Relaxed structures from a DFT study of Mo(CH3C(CH2)(CH3)N)((CH3)3CN)(N(CH3)2)2 adsorbed on Mo/N-terminated β-Mo2N(001)

They can include metastable forms and reference structures, such as a clean host or a free molecule. Learned potentials proposed many of the starting structures, and made any amorphous part.

A slab (C12H29Mo109N58), relaxed in rev-vdW-DF2 with the first 108 atoms held:
208
Lattice="12.7318 0 0 0 12.7318 0 0 0 30" pbc="T T F"
Mo 2.132 0 6
Mo 6.376 0 6
Mo 10.62 0 6
Mo 2.132 4.244 6
Mo 6.376 4.244 6
Mo 10.62 4.244 6
Mo 2.132 8.488 6
Mo 6.376 8.488 6
Mo 10.62 8.488 6
N 0.01 0 6.094
N 4.254 0 6.094
N 8.498 0 6.094
N 0.01 4.244 6.094
N 4.254 4.244 6.094
N 8.498 4.244 6.094
N 0.01 8.488 6.094
N 4.254 8.488 6.094
N 8.498 8.488 6.094
Mo 0.01 2.122 6.189
Mo 4.254 2.122 6.189
Mo 8.498 2.122 6.189
Mo 0.01 6.366 6.189
Mo 4.254 6.366 6.189
Mo 8.498 6.366 6.189
Mo 0.01 10.61 6.189
Mo 4.254 10.61 6.189
Mo 8.498 10.61 6.189
Mo 2.132 2.122 7.997
Mo 6.376 2.122 7.997
Mo 10.62 2.122 7.997
Mo 2.132 6.366 7.997
Mo 6.376 6.366 7.997
Mo 10.62 6.366 7.997
Mo 2.132 10.61 7.997
Mo 6.376 10.61 7.997
Mo 10.62 10.61 7.997
N 2.132 0 8.091
N 6.376 0 8.091
N 10.62 0 8.091
N 2.132 4.244 8.091
N 6.376 4.244 8.091
N 10.62 4.244 8.091
N 2.132 8.488 8.091
N 6.376 8.488 8.091
N 10.62 8.488 8.091
Mo 0.01 0 8.185
Mo 4.254 0 8.185
Mo 8.498 0 8.185
Mo 0.01 4.244 8.185
Mo 4.254 4.244 8.185
Mo 8.498 4.244 8.185
Mo 0.01 8.488 8.185
Mo 4.254 8.488 8.185
Mo 8.498 8.488 8.185
Mo 0.01 2.122 9.993
Mo 4.254 2.122 9.993
Mo 8.498 2.122 9.993
Mo 0.01 6.366 9.993
Mo 4.254 6.366 9.993
Mo 8.498 6.366 9.993
Mo 0.01 10.61 9.993
Mo 4.254 10.61 9.993
Mo 8.498 10.61 9.993
N 2.132 2.122 10.088
N 6.376 2.122 10.088
N 10.62 2.122 10.088
N 2.132 6.366 10.088
N 6.376 6.366 10.088
N 10.62 6.366 10.088
N 2.132 10.61 10.088
N 6.376 10.61 10.088
N 10.62 10.61 10.088
Mo 2.132 0 10.182
Mo 6.376 0 10.182
Mo 10.62 0 10.182
Mo 2.132 4.244 10.182
Mo 6.376 4.244 10.182
Mo 10.62 4.244 10.182
Mo 2.132 8.488 10.182
Mo 6.376 8.488 10.182
Mo 10.62 8.488 10.182
Mo 0.01 0 11.99
Mo 4.254 0 11.99
Mo 8.498 0 11.99
Mo 0.01 4.244 11.99
Mo 4.254 4.244 11.99
Mo 8.498 4.244 11.99
Mo 0.01 8.488 11.99
Mo 4.254 8.488 11.99
Mo 8.498 8.488 11.99
N 0.01 2.122 12.084
N 4.254 2.122 12.084
N 8.498 2.122 12.084
N 0.01 6.366 12.084
N 4.254 6.366 12.084
N 8.498 6.366 12.084
N 0.01 10.61 12.084
N 4.254 10.61 12.084
N 8.498 10.61 12.084
Mo 2.132 2.122 12.178
Mo 6.376 2.122 12.178
Mo 10.62 2.122 12.178
Mo 2.132 6.366 12.178
Mo 6.376 6.366 12.178
Mo 10.62 6.366 12.178
Mo 2.132 10.61 12.178
Mo 6.376 10.61 12.178
Mo 10.62 10.61 12.178
N 8.5 0.002 14.029
N 8.497 4.24 14.043
N 4.252 8.483 14.021
N 8.491 8.483 14.018
N 4.261 12.722 14.044
Mo 6.4 0.019 14.089
Mo 10.586 0.001 14.134
N 0.01 4.249 14.058
Mo 2.136 4.247 14.145
N 4.256 4.247 14.062
Mo 10.624 4.244 14.149
N -0.001 8.496 14.054
Mo 6.379 8.473 14.054
Mo 10.581 8.478 14.131
N 0.004 12.727 14.053
Mo 6.369 4.232 14.153
Mo 8.502 6.354 14.248
Mo 2.16 8.496 14.174
Mo 8.509 10.613 14.232
Mo 2.139 12.718 14.157
Mo 4.28 2.119 14.263
Mo 8.493 2.127 14.259
Mo 12.719 2.123 14.256
Mo 4.27 6.396 14.281
Mo 12.73 6.374 14.263
Mo 0.044 10.614 14.252
Mo 4.214 10.594 14.268
Mo 6.388 6.367 15.945
Mo 2.102 10.623 15.945
Mo 0.032 0.029 16.049
Mo 4.209 0.01 16.045
Mo 2.128 2.138 15.957
Mo 6.368 2.122 15.963
Mo 10.633 2.128 15.968
Mo 8.493 4.236 16.028
Mo 10.636 6.347 15.966
Mo 2.125 6.359 15.964
Mo 0.016 4.238 16.054
Mo 4.255 4.25 16.055
N 6.37 8.436 16.129
Mo 0.054 8.49 16.053
Mo 8.545 8.565 16.108
Mo 6.438 10.585 16.109
Mo 8.496 12.64 16.143
N 6.339 0.039 16.191
N 10.647 0.049 16.249
N 10.68 8.428 16.233
Mo 4.216 8.58 16.17
Mo 10.583 10.605 16.212
N 2.118 0.013 16.332
N 2.134 4.248 16.308
N 6.375 4.238 16.325
N 10.621 4.235 16.32
N 2.131 8.492 16.335
H 3.924 11.645 17.969
H 0.342 9.576 18.114
N 6.468 10.467 18.131
Mo 8.459 10.53 18.077
H 7.32 6.467 18.219
N 8.472 8.255 18.244
N 8.425 0.012 18.293
N 10.454 10.545 18.258
H 9.658 6.494 18.363
H 6.382 8 18.41
C 4.363 9.043 18.369
H 0.028 12.019 18.412
H 6.332 0.182 18.469
H 10.498 0.337 18.497
H 10.54 8.052 18.517
H 7.23 1.709 18.74
C 7.303 7.495 18.681
H 3.329 9.22 18.72
H 9.483 1.786 18.765
C 9.625 7.535 18.78
H 4.645 8.087 18.847
C 7.231 0.608 18.904
C 9.563 0.689 18.925
C 5.246 10.212 18.938
H 12.125 8.332 19.033
C 4.334 11.456 18.99
C 12.536 9.346 19.063
C 11.498 10.469 19.311
C 12.355 11.754 19.411
H 4.827 12.352 19.381
H 3.453 11.249 19.618
H 7.318 7.318 19.774
H 11.81 12.61 19.816
H 9.56 7.42 19.88
H 0.575 9.354 19.851
H 7.225 0.44 20
H 9.568 0.517 20.02
H 0.494 11.572 20.06
C 5.676 9.946 20.397
H 6.34 9.076 20.465
H 10.245 9.306 20.68
C 10.805 10.25 20.669
H 6.21 10.822 20.803
H 10.103 11.075 20.868
H 4.797 9.754 21.031
H 11.54 10.224 21.489

A slab (C12H29Mo109N58), relaxed in rev-vdW-DF2 with the first 108 atoms held:
208
Lattice="12.7318 0 0 0 12.7318 0 0 0 30" pbc="T T F"
Mo 2.132 0 6
Mo 6.376 0 6
Mo 10.62 0 6
Mo 2.132 4.244 6
Mo 6.376 4.244 6
Mo 10.62 4.244 6
Mo 2.132 8.488 6
Mo 6.376 8.488 6
Mo 10.62 8.488 6
N 0.01 0 6.094
N 4.254 0 6.094
N 8.498 0 6.094
N 0.01 4.244 6.094
N 4.254 4.244 6.094
N 8.498 4.244 6.094
N 0.01 8.488 6.094
N 4.254 8.488 6.094
N 8.498 8.488 6.094
Mo 0.01 2.122 6.189
Mo 4.254 2.122 6.189
Mo 8.498 2.122 6.189
Mo 0.01 6.366 6.189
Mo 4.254 6.366 6.189
Mo 8.498 6.366 6.189
Mo 0.01 10.61 6.189
Mo 4.254 10.61 6.189
Mo 8.498 10.61 6.189
Mo 2.132 2.122 7.997
Mo 6.376 2.122 7.997
Mo 10.62 2.122 7.997
Mo 2.132 6.366 7.997
Mo 6.376 6.366 7.997
Mo 10.62 6.366 7.997
Mo 2.132 10.61 7.997
Mo 6.376 10.61 7.997
Mo 10.62 10.61 7.997
N 2.132 0 8.091
N 6.376 0 8.091
N 10.62 0 8.091
N 2.132 4.244 8.091
N 6.376 4.244 8.091
N 10.62 4.244 8.091
N 2.132 8.488 8.091
N 6.376 8.488 8.091
N 10.62 8.488 8.091
Mo 0.01 0 8.185
Mo 4.254 0 8.185
Mo 8.498 0 8.185
Mo 0.01 4.244 8.185
Mo 4.254 4.244 8.185
Mo 8.498 4.244 8.185
Mo 0.01 8.488 8.185
Mo 4.254 8.488 8.185
Mo 8.498 8.488 8.185
Mo 0.01 2.122 9.993
Mo 4.254 2.122 9.993
Mo 8.498 2.122 9.993
Mo 0.01 6.366 9.993
Mo 4.254 6.366 9.993
Mo 8.498 6.366 9.993
Mo 0.01 10.61 9.993
Mo 4.254 10.61 9.993
Mo 8.498 10.61 9.993
N 2.132 2.122 10.088
N 6.376 2.122 10.088
N 10.62 2.122 10.088
N 2.132 6.366 10.088
N 6.376 6.366 10.088
N 10.62 6.366 10.088
N 2.132 10.61 10.088
N 6.376 10.61 10.088
N 10.62 10.61 10.088
Mo 2.132 0 10.182
Mo 6.376 0 10.182
Mo 10.62 0 10.182
Mo 2.132 4.244 10.182
Mo 6.376 4.244 10.182
Mo 10.62 4.244 10.182
Mo 2.132 8.488 10.182
Mo 6.376 8.488 10.182
Mo 10.62 8.488 10.182
Mo 0.01 0 11.99
Mo 4.254 0 11.99
Mo 8.498 0 11.99
Mo 0.01 4.244 11.99
Mo 4.254 4.244 11.99
Mo 8.498 4.244 11.99
Mo 0.01 8.488 11.99
Mo 4.254 8.488 11.99
Mo 8.498 8.488 11.99
N 0.01 2.122 12.084
N 4.254 2.122 12.084
N 8.498 2.122 12.084
N 0.01 6.366 12.084
N 4.254 6.366 12.084
N 8.498 6.366 12.084
N 0.01 10.61 12.084
N 4.254 10.61 12.084
N 8.498 10.61 12.084
Mo 2.132 2.122 12.178
Mo 6.376 2.122 12.178
Mo 10.62 2.122 12.178
Mo 2.132 6.366 12.178
Mo 6.376 6.366 12.178
Mo 10.62 6.366 12.178
Mo 2.132 10.61 12.178
Mo 6.376 10.61 12.178
Mo 10.62 10.61 12.178
N 4.255 0 14.036
N 8.491 0.005 14.049
N 4.252 4.241 14.039
N 0.005 8.488 14.031
N 0.011 12.73 14.04
Mo 2.122 12.708 14.045
Mo 10.64 0.002 14.114
N 0.008 4.248 14.06
N 8.492 4.24 14.051
Mo 10.642 4.248 14.134
Mo 2.116 4.27 14.056
Mo 2.141 8.48 14.128
N 4.252 8.491 14.058
Mo 6.373 8.496 14.144
N 8.494 8.488 14.059
Mo 10.61 8.48 14.142
Mo 6.367 0.005 14.16
Mo 0.004 2.129 14.242
Mo 4.319 2.122 14.244
Mo 8.461 2.122 14.247
Mo 6.364 4.235 14.159
Mo 0.019 6.364 14.256
Mo 4.232 6.364 14.264
Mo 8.519 6.363 14.256
Mo 0.036 10.609 14.265
Mo 4.266 10.615 14.262
Mo 8.508 10.609 14.258
Mo 10.614 10.601 15.946
Mo 4.321 0.012 16.041
Mo 2.112 2.127 16.013
Mo 6.408 2.124 15.961
Mo 4.321 4.248 16.043
Mo 8.477 4.264 16.043
Mo 2.127 6.365 15.964
Mo 6.382 6.382 15.964
Mo 10.611 6.359 15.967
Mo 0.013 8.471 16.004
Mo 4.259 8.477 16.049
Mo 6.381 10.595 15.97
Mo 8.477 12.713 16.041
Mo 10.67 2.105 16.109
N 2.177 4.278 16.138
Mo 8.504 8.477 16.056
Mo 2.038 10.637 16.053
N 2.189 12.728 16.127
Mo 0.015 0.125 16.183
Mo 12.73 4.144 16.229
N 10.598 12.683 16.218
N 6.402 4.251 16.35
N 10.585 4.268 16.251
N 2.134 8.482 16.274
N 6.38 8.489 16.31
N 10.629 8.476 16.303
N 6.404 12.73 16.352
H 11.613 10.41 18.007
Mo 0.126 2.078 18.091
H 1.16 6.623 18.09
N 0.2 0.084 18.174
H 4.186 0.993 18.193
N 2.375 2.107 18.192
N 0.106 4.077 18.247
N 10.668 2.029 18.299
H 4.142 3.291 18.258
C 1.626 10.717 18.276
H 2.664 0.024 18.408
H 2.574 4.188 18.388
H 11.366 6.358 18.369
H 10.328 4.1 18.501
H 10.522 12.661 18.504
H 1.474 9.67 18.598
H 8.98 0.816 18.737
C 3.154 0.961 18.654
C 3.094 3.282 18.677
H 2.607 10.99 18.707
H 8.881 3.075 18.754
C 10.079 0.832 18.916
C 9.976 3.163 18.925
C 0.488 11.576 18.937
C 11.963 10.684 19.027
H 2.325 5.725 19.148
C 1.313 6.137 19.083
C 0.175 5.112 19.309
C 11.623 5.974 19.38
H 12.212 9.737 19.531
H 11.139 11.157 19.575
H 3.338 1.008 19.745
H 3.224 3.257 19.777
H 10.761 5.436 19.784
H 1.249 6.949 19.825
H 10.233 0.847 20.014
H 10.14 3.166 20.021
H 11.797 6.854 20.018
C 0.833 11.941 20.398
H 1.734 12.562 20.458
H 1.312 3.85 20.69
C 0.372 4.419 20.67
H 12.272 3.724 20.866
H 12.729 12.497 20.857
H 1.008 11.03 20.991
H 0.4 5.154 21.49

A slab (C12H29Mo109N58), relaxed in rev-vdW-DF2 with the first 108 atoms held:
208
Lattice="12.7318 0 0 0 12.7318 0 0 0 30" pbc="T T F"
Mo 2.132 0 6
Mo 6.376 0 6
Mo 10.62 0 6
Mo 2.132 4.244 6
Mo 6.376 4.244 6
Mo 10.62 4.244 6
Mo 2.132 8.488 6
Mo 6.376 8.488 6
Mo 10.62 8.488 6
N 0.01 0 6.094
N 4.254 0 6.094
N 8.498 0 6.094
N 0.01 4.244 6.094
N 4.254 4.244 6.094
N 8.498 4.244 6.094
N 0.01 8.488 6.094
N 4.254 8.488 6.094
N 8.498 8.488 6.094
Mo 0.01 2.122 6.189
Mo 4.254 2.122 6.189
Mo 8.498 2.122 6.189
Mo 0.01 6.366 6.189
Mo 4.254 6.366 6.189
Mo 8.498 6.366 6.189
Mo 0.01 10.61 6.189
Mo 4.254 10.61 6.189
Mo 8.498 10.61 6.189
Mo 2.132 2.122 7.997
Mo 6.376 2.122 7.997
Mo 10.62 2.122 7.997
Mo 2.132 6.366 7.997
Mo 6.376 6.366 7.997
Mo 10.62 6.366 7.997
Mo 2.132 10.61 7.997
Mo 6.376 10.61 7.997
Mo 10.62 10.61 7.997
N 2.132 0 8.091
N 6.376 0 8.091
N 10.62 0 8.091
N 2.132 4.244 8.091
N 6.376 4.244 8.091
N 10.62 4.244 8.091
N 2.132 8.488 8.091
N 6.376 8.488 8.091
N 10.62 8.488 8.091
Mo 0.01 0 8.185
Mo 4.254 0 8.185
Mo 8.498 0 8.185
Mo 0.01 4.244 8.185
Mo 4.254 4.244 8.185
Mo 8.498 4.244 8.185
Mo 0.01 8.488 8.185
Mo 4.254 8.488 8.185
Mo 8.498 8.488 8.185
Mo 0.01 2.122 9.993
Mo 4.254 2.122 9.993
Mo 8.498 2.122 9.993
Mo 0.01 6.366 9.993
Mo 4.254 6.366 9.993
Mo 8.498 6.366 9.993
Mo 0.01 10.61 9.993
Mo 4.254 10.61 9.993
Mo 8.498 10.61 9.993
N 2.132 2.122 10.088
N 6.376 2.122 10.088
N 10.62 2.122 10.088
N 2.132 6.366 10.088
N 6.376 6.366 10.088
N 10.62 6.366 10.088
N 2.132 10.61 10.088
N 6.376 10.61 10.088
N 10.62 10.61 10.088
Mo 2.132 0 10.182
Mo 6.376 0 10.182
Mo 10.62 0 10.182
Mo 2.132 4.244 10.182
Mo 6.376 4.244 10.182
Mo 10.62 4.244 10.182
Mo 2.132 8.488 10.182
Mo 6.376 8.488 10.182
Mo 10.62 8.488 10.182
Mo 0.01 0 11.99
Mo 4.254 0 11.99
Mo 8.498 0 11.99
Mo 0.01 4.244 11.99
Mo 4.254 4.244 11.99
Mo 8.498 4.244 11.99
Mo 0.01 8.488 11.99
Mo 4.254 8.488 11.99
Mo 8.498 8.488 11.99
N 0.01 2.122 12.084
N 4.254 2.122 12.084
N 8.498 2.122 12.084
N 0.01 6.366 12.084
N 4.254 6.366 12.084
N 8.498 6.366 12.084
N 0.01 10.61 12.084
N 4.254 10.61 12.084
N 8.498 10.61 12.084
Mo 2.132 2.122 12.178
Mo 6.376 2.122 12.178
Mo 10.62 2.122 12.178
Mo 2.132 6.366 12.178
Mo 6.376 6.366 12.178
Mo 10.62 6.366 12.178
Mo 2.132 10.61 12.178
Mo 6.376 10.61 12.178
Mo 10.62 10.61 12.178
N 8.496 4.235 14.036
N 12.725 4.245 14.048
Mo 6.374 4.266 14.049
N 4.255 8.487 14.036
N 4.263 12.73 14.044
Mo 6.381 12.708 14.032
N 8.502 12.723 14.015
N 0.014 0.007 14.061
Mo 2.135 4.234 14.113
N 4.254 4.248 14.08
N 0.011 8.494 14.06
N 8.497 8.489 14.063
Mo 10.615 8.491 14.147
Mo 2.171 0.013 14.166
Mo 10.585 0 14.167
Mo 4.221 2.138 14.221
Mo 12.716 2.124 14.247
Mo 10.604 4.231 14.159
Mo 2.125 8.485 14.153
Mo 6.388 8.476 14.151
Mo 4.258 10.607 14.248
Mo 8.539 2.104 14.268
Mo 0.022 6.371 14.255
Mo 4.265 6.361 14.255
Mo 8.48 6.36 14.27
Mo 0.006 10.616 14.259
Mo 8.485 10.635 14.284
Mo 6.344 10.624 15.942
Mo 2.22 2.129 16.024
Mo 6.329 2.091 16.015
Mo 10.686 2.128 15.961
Mo 8.56 4.237 16.049
Mo 0.005 4.265 16.042
Mo 6.345 6.348 15.965
Mo 2.139 6.364 15.96
Mo 10.63 6.38 15.963
Mo 4.256 8.497 16.01
Mo 2.133 10.606 15.965
Mo 10.637 10.604 15.969
Mo 12.72 12.73 16.049
Mo 4.169 0.097 16.147
N 6.428 4.265 16.146
Mo 0.003 8.483 16.058
Mo 8.501 8.492 16.057
N 6.378 12.686 16.1
Mo 8.557 0.091 16.155
N 2.107 4.263 16.239
N 10.642 0.001 16.336
Mo 4.243 4.112 16.271
N 10.656 4.255 16.333
N 2.133 8.489 16.31
N 6.377 8.491 16.302
N 10.618 8.49 16.317
N 2.06 12.726 16.286
H 8.852 3.145 17.92
H 5.396 6.709 17.947
N 6.325 1.941 18.05
H 5.352 10.613 18.148
Mo 4.434 2.143 18.211
N 4.342 4.141 18.221
H 3.045 6.537 18.213
H 2.85 10.852 18.23
C 8.446 0.593 18.335
N 4.271 12.454 18.266
H 6.351 12.108 18.386
C 5.409 11.627 18.648
H 9.474 0.806 18.685
H 6.57 5.517 18.679
H 2.195 12.465 18.709
H 1.681 3.418 18.794
C 3.069 11.81 18.789
H 8.182 12.369 18.826
C 7.529 1.729 18.883
C 8.322 3.05 18.901
C 5.663 6.113 18.854
H 7.67 3.913 19.085
C 4.459 5.217 19.213
C 3.187 6.084 19.219
H 2.294 5.498 19.471
N 3.031 2.037 19.637
H 5.879 6.851 19.643
H 0.919 2.097 19.715
C 1.789 2.786 19.686
H 9.121 3.031 19.658
H 5.412 11.404 19.735
H 3.201 11.496 19.84
H 3.279 6.919 19.932
C 7.113 1.43 20.337
H 6.524 0.506 20.391
H 1.73 3.426 20.591
C 4.696 4.667 20.629
H 5.622 4.075 20.66
H 4.151 0.68 20.803
H 6.513 2.251 20.76
C 3.237 1.288 20.86
H 8.008 1.297 20.963
H 3.865 4.028 20.95
H 2.379 0.624 21.086
H 4.796 5.496 21.346
H 3.349 1.975 21.725
